Relaxed structures from a DFT study of SiBrN(CH3)2 adsorbed on Si-terminated ZrSi2(021) (axes c < a < b)

They can include metastable forms and reference structures, such as a clean host or a free molecule. Learned potentials proposed many of the starting structures, and made any amorphous part.

A slab (BrC2H6NSi37Zr18), relaxed in rev-vdW-DF2 with the first 30 atoms held:
65
Lattice="9.9472 0 0 -3.7619 9.2084 0 0 0 27.5" pbc="T T F"
Si 2.498 0.55 6
Si 4.559 3.619 6
Si 6.621 6.689 6
Si 7.399 1.712 6.352
Si -0.487 4.781 6.352
Si 1.575 7.851 6.352
Zr 9.669 0.187 7.045
Zr 1.783 3.256 7.045
Zr 3.845 6.326 7.045
Zr 4.782 1.242 7.301
Zr 6.844 4.311 7.301
Zr -1.041 7.381 7.301
Si -0.833 2.787 7.993
Si 1.229 5.856 7.993
Si 3.291 8.926 7.993
Si 2.007 0.879 8.345
Si 4.068 3.949 8.345
Si 6.13 7.018 8.345
Si 5.917 2.707 9.291
Si -1.969 5.777 9.291
Si 0.093 8.846 9.291
Si 8.756 0.8 9.642
Si 0.871 3.869 9.642
Si 2.932 6.939 9.642
Zr 3.141 2.345 10.335
Zr 5.202 5.414 10.335
Zr -2.683 8.484 10.335
Zr 6.14 0.33 10.591
Zr 8.202 3.4 10.591
Zr 0.316 6.469 10.591
Si 0.523 1.875 11.296
Si 2.573 4.968 11.258
Si 4.638 8.025 11.265
Si 5.4 3.076 11.648
Si -2.49 6.14 11.68
Si -0.446 9.179 11.682
Si 7.22 1.844 12.581
Si -0.664 4.894 12.573
Si 1.373 7.981 12.639
Si 4.284 6.005 12.946
Si 2.29 2.971 12.982
Si -3.561 9.04 13.023
Zr 4.572 1.422 13.597
Zr 6.6 4.467 13.643
Zr -1.304 7.484 13.741
Zr -0.413 2.499 13.847
Zr 3.74 8.64 13.82
Zr 1.659 5.56 13.867
Si 1.837 1.107 14.446
Si 3.887 4.111 14.523
Si 5.865 7.071 14.485
Si 7.024 1.956 14.926
Si -0.857 4.983 14.903
Si 1.323 8.133 15.017
Si 3.332 0.207 16.024
H -3.287 9.159 16.526
N -1.46 8.053 16.56
H 0.165 6.779 17.096
C -2.756 8.437 17.162
H 6.561 7.541 17.277
C -0.818 7.086 17.476
H -1.458 6.193 17.566
Br 3.963 1.362 17.897
H -2.598 8.889 18.158
H -0.69 7.531 18.479

A slab (BrC2H6NSi37Zr18), relaxed in rev-vdW-DF2 with the first 30 atoms held:
65
Lattice="9.9472 0 0 -3.7619 9.2084 0 0 0 27.5" pbc="T T F"
Si 2.498 0.55 6
Si 4.559 3.619 6
Si 6.621 6.689 6
Si 7.399 1.712 6.352
Si -0.487 4.781 6.352
Si 1.575 7.851 6.352
Zr 9.669 0.187 7.045
Zr 1.783 3.256 7.045
Zr 3.845 6.326 7.045
Zr 4.782 1.242 7.301
Zr 6.844 4.311 7.301
Zr -1.041 7.381 7.301
Si -0.833 2.787 7.993
Si 1.229 5.856 7.993
Si 3.291 8.926 7.993
Si 2.007 0.879 8.345
Si 4.068 3.949 8.345
Si 6.13 7.018 8.345
Si 5.917 2.707 9.291
Si -1.969 5.777 9.291
Si 0.093 8.846 9.291
Si 8.756 0.8 9.642
Si 0.871 3.869 9.642
Si 2.932 6.939 9.642
Zr 3.141 2.345 10.335
Zr 5.202 5.414 10.335
Zr -2.683 8.484 10.335
Zr 6.14 0.33 10.591
Zr 8.202 3.4 10.591
Zr 0.316 6.469 10.591
Si 0.5 1.881 11.279
Si 2.587 4.942 11.306
Si 4.631 8.024 11.272
Si 5.418 3.036 11.637
Si -2.467 6.138 11.632
Si -0.426 9.175 11.647
Si -0.654 4.898 12.587
Si 1.411 7.94 12.575
Si 7.203 1.853 12.672
Si 2.21 2.888 13.022
Si 4.315 6.047 13.029
Si -3.585 9.082 12.974
Zr 4.528 1.348 13.583
Zr 6.626 4.52 13.588
Zr -1.279 7.541 13.636
Zr 1.651 5.557 13.83
Zr -0.41 2.489 13.869
Zr 3.722 8.63 13.866
Si 3.95 3.989 14.442
Si 1.784 0.962 14.511
Si 5.959 7.18 14.53
Si -0.888 5.04 14.929
Si 1.188 8.078 14.907
Si 6.968 1.881 15.09
Si 6.103 3.87 16.079
N 4.228 3.906 16.406
H 4.236 6.033 16.573
H 3.985 1.808 16.666
H 2.694 5.235 17.029
C 3.643 2.746 17.123
H 2.543 2.786 17.069
C 3.793 5.162 17.078
H 4.114 5.151 18.131
H 3.966 2.775 18.176
Br 6.945 4.169 18.181

A slab (BrC2H6NSi37Zr18), relaxed in rev-vdW-DF2 with the first 30 atoms held:
65
Lattice="9.9472 0 0 -3.7619 9.2084 0 0 0 27.5" pbc="T T F"
Si 2.498 0.55 6
Si 4.559 3.619 6
Si 6.621 6.689 6
Si 7.399 1.712 6.352
Si -0.487 4.781 6.352
Si 1.575 7.851 6.352
Zr 9.669 0.187 7.045
Zr 1.783 3.256 7.045
Zr 3.845 6.326 7.045
Zr 4.782 1.242 7.301
Zr 6.844 4.311 7.301
Zr -1.041 7.381 7.301
Si -0.833 2.787 7.993
Si 1.229 5.856 7.993
Si 3.291 8.926 7.993
Si 2.007 0.879 8.345
Si 4.068 3.949 8.345
Si 6.13 7.018 8.345
Si 5.917 2.707 9.291
Si -1.969 5.777 9.291
Si 0.093 8.846 9.291
Si 8.756 0.8 9.642
Si 0.871 3.869 9.642
Si 2.932 6.939 9.642
Zr 3.141 2.345 10.335
Zr 5.202 5.414 10.335
Zr -2.683 8.484 10.335
Zr 6.14 0.33 10.591
Zr 8.202 3.4 10.591
Zr 0.316 6.469 10.591
Si 0.509 1.885 11.289
Si 2.572 4.954 11.274
Si 4.634 8.024 11.274
Si 5.417 3.05 11.661
Si -2.475 6.11 11.661
Si -0.422 9.192 11.663
Si 7.234 1.815 12.58
Si -0.645 4.895 12.58
Si 1.407 7.964 12.565
Si 4.32 6.007 12.921
Si 2.22 2.911 13.014
Si -3.555 9.122 13.014
Zr 4.556 1.39 13.652
Zr 6.664 4.432 13.671
Zr -1.264 7.535 13.651
Zr 1.674 5.583 13.819
Zr 3.711 8.617 13.819
Zr -0.399 2.495 13.882
Si 3.959 4.102 14.465
Si 5.947 7.062 14.464
Si 1.819 1.006 14.57
Si 7.031 1.92 14.914
Si -0.819 5.043 14.914
Si 1.209 8.097 14.895
Si 4.91 5.611 16.051
N 6.185 4.758 16.906
H 5.08 2.961 17.09
H -2.521 6.463 17.087
C 5.818 3.551 17.653
C 7.161 5.557 17.651
Br 3.537 6.531 17.672
H 6.712 2.927 17.82
H -1.869 4.967 17.818
H 5.383 3.808 18.637
H 6.76 5.862 18.636

A slab (BrC2H6NSi37Zr18), relaxed in rev-vdW-DF2 with the first 30 atoms held:
65
Lattice="9.9472 0 0 -3.7619 9.2084 0 0 0 27.5" pbc="T T F"
Si 2.498 0.55 6
Si 4.559 3.619 6
Si 6.621 6.689 6
Si 7.399 1.712 6.352
Si -0.487 4.781 6.352
Si 1.575 7.851 6.352
Zr 9.669 0.187 7.045
Zr 1.783 3.256 7.045
Zr 3.845 6.326 7.045
Zr 4.782 1.242 7.301
Zr 6.844 4.311 7.301
Zr -1.041 7.381 7.301
Si -0.833 2.787 7.993
Si 1.229 5.856 7.993
Si 3.291 8.926 7.993
Si 2.007 0.879 8.345
Si 4.068 3.949 8.345
Si 6.13 7.018 8.345
Si 5.917 2.707 9.291
Si -1.969 5.777 9.291
Si 0.093 8.846 9.291
Si 8.756 0.8 9.642
Si 0.871 3.869 9.642
Si 2.932 6.939 9.642
Zr 3.141 2.345 10.335
Zr 5.202 5.414 10.335
Zr -2.683 8.484 10.335
Zr 6.14 0.33 10.591
Zr 8.202 3.4 10.591
Zr 0.316 6.469 10.591
Si 0.513 1.886 11.271
Si 2.586 4.944 11.3
Si 4.633 8.037 11.262
Si -2.477 6.143 11.642
Si 5.379 3.044 11.678
Si -0.424 9.2 11.668
Si 7.196 1.845 12.647
Si -0.655 4.91 12.579
Si 1.403 7.953 12.573
Si -3.612 9.077 12.94
Si 2.261 2.894 13.038
Si 4.349 6.036 12.985
Zr 6.641 4.505 13.589
Zr -1.289 7.54 13.638
Zr 4.519 1.333 13.691
Zr -0.391 2.503 13.834
Zr 1.651 5.563 13.853
Zr 3.713 8.632 13.869
Si 1.724 0.924 14.511
Si 3.894 4.169 14.468
Si 5.95 7.186 14.512
Si -0.861 5.038 14.919
Si 1.198 8.056 14.908
Si 7.112 1.971 15.039
Si 5.463 3.382 16.016
Br 4.036 1.6 16.741
H 4.307 5.654 17.173
N 5.962 4.359 17.334
H 7.746 3.279 17.651
C 5.144 5.445 17.855
H 5.749 6.364 17.949
C 7.135 4.052 18.139
H 7.756 4.957 18.262
H 4.732 5.194 18.85
H 6.85 3.688 19.143

A slab (BrC2H6NSi37Zr18), relaxed in rev-vdW-DF2 with the first 30 atoms held:
65
Lattice="9.9472 0 0 -3.7619 9.2084 0 0 0 27.5" pbc="T T F"
Si 2.498 0.55 6
Si 4.559 3.619 6
Si 6.621 6.689 6
Si 7.399 1.712 6.352
Si -0.487 4.781 6.352
Si 1.575 7.851 6.352
Zr 9.669 0.187 7.045
Zr 1.783 3.256 7.045
Zr 3.845 6.326 7.045
Zr 4.782 1.242 7.301
Zr 6.844 4.311 7.301
Zr -1.041 7.381 7.301
Si -0.833 2.787 7.993
Si 1.229 5.856 7.993
Si 3.291 8.926 7.993
Si 2.007 0.879 8.345
Si 4.068 3.949 8.345
Si 6.13 7.018 8.345
Si 5.917 2.707 9.291
Si -1.969 5.777 9.291
Si 0.093 8.846 9.291
Si 8.756 0.8 9.642
Si 0.871 3.869 9.642
Si 2.932 6.939 9.642
Zr 3.141 2.345 10.335
Zr 5.202 5.414 10.335
Zr -2.683 8.484 10.335
Zr 6.14 0.33 10.591
Zr 8.202 3.4 10.591
Zr 0.316 6.469 10.591
Si 0.508 1.886 11.293
Si 2.573 4.955 11.28
Si 4.633 8.022 11.28
Si 5.414 3.041 11.651
Si -2.468 6.116 11.651
Si -0.423 9.193 11.665
Si 7.23 1.813 12.585
Si -0.644 4.899 12.585
Si 1.406 7.964 12.575
Si 4.319 6.008 12.925
Si 2.219 2.917 13.014
Si -3.561 9.121 13.014
Zr 6.657 4.437 13.618
Zr 4.552 1.396 13.653
Zr -1.271 7.536 13.653
Zr 1.675 5.582 13.83
Zr 3.713 8.616 13.83
Zr -0.405 2.499 13.884
Si 3.969 4.088 14.477
Si 5.964 7.058 14.477
Si 1.812 1.01 14.57
Si 7.017 1.937 14.926
Si -0.839 5.049 14.926
Si 1.198 8.104 14.904
Si 4.813 5.676 16.055
N 3.667 6.447 17.083
H 2.395 4.765 17.179
H 4.741 8.262 17.178
Br 6.399 4.611 17.396
H 1.638 6.317 17.64
H 3.017 8.373 17.639
C 2.567 5.72 17.699
C 3.923 7.74 17.698
H 2.769 5.501 18.764
H 4.202 7.637 18.764
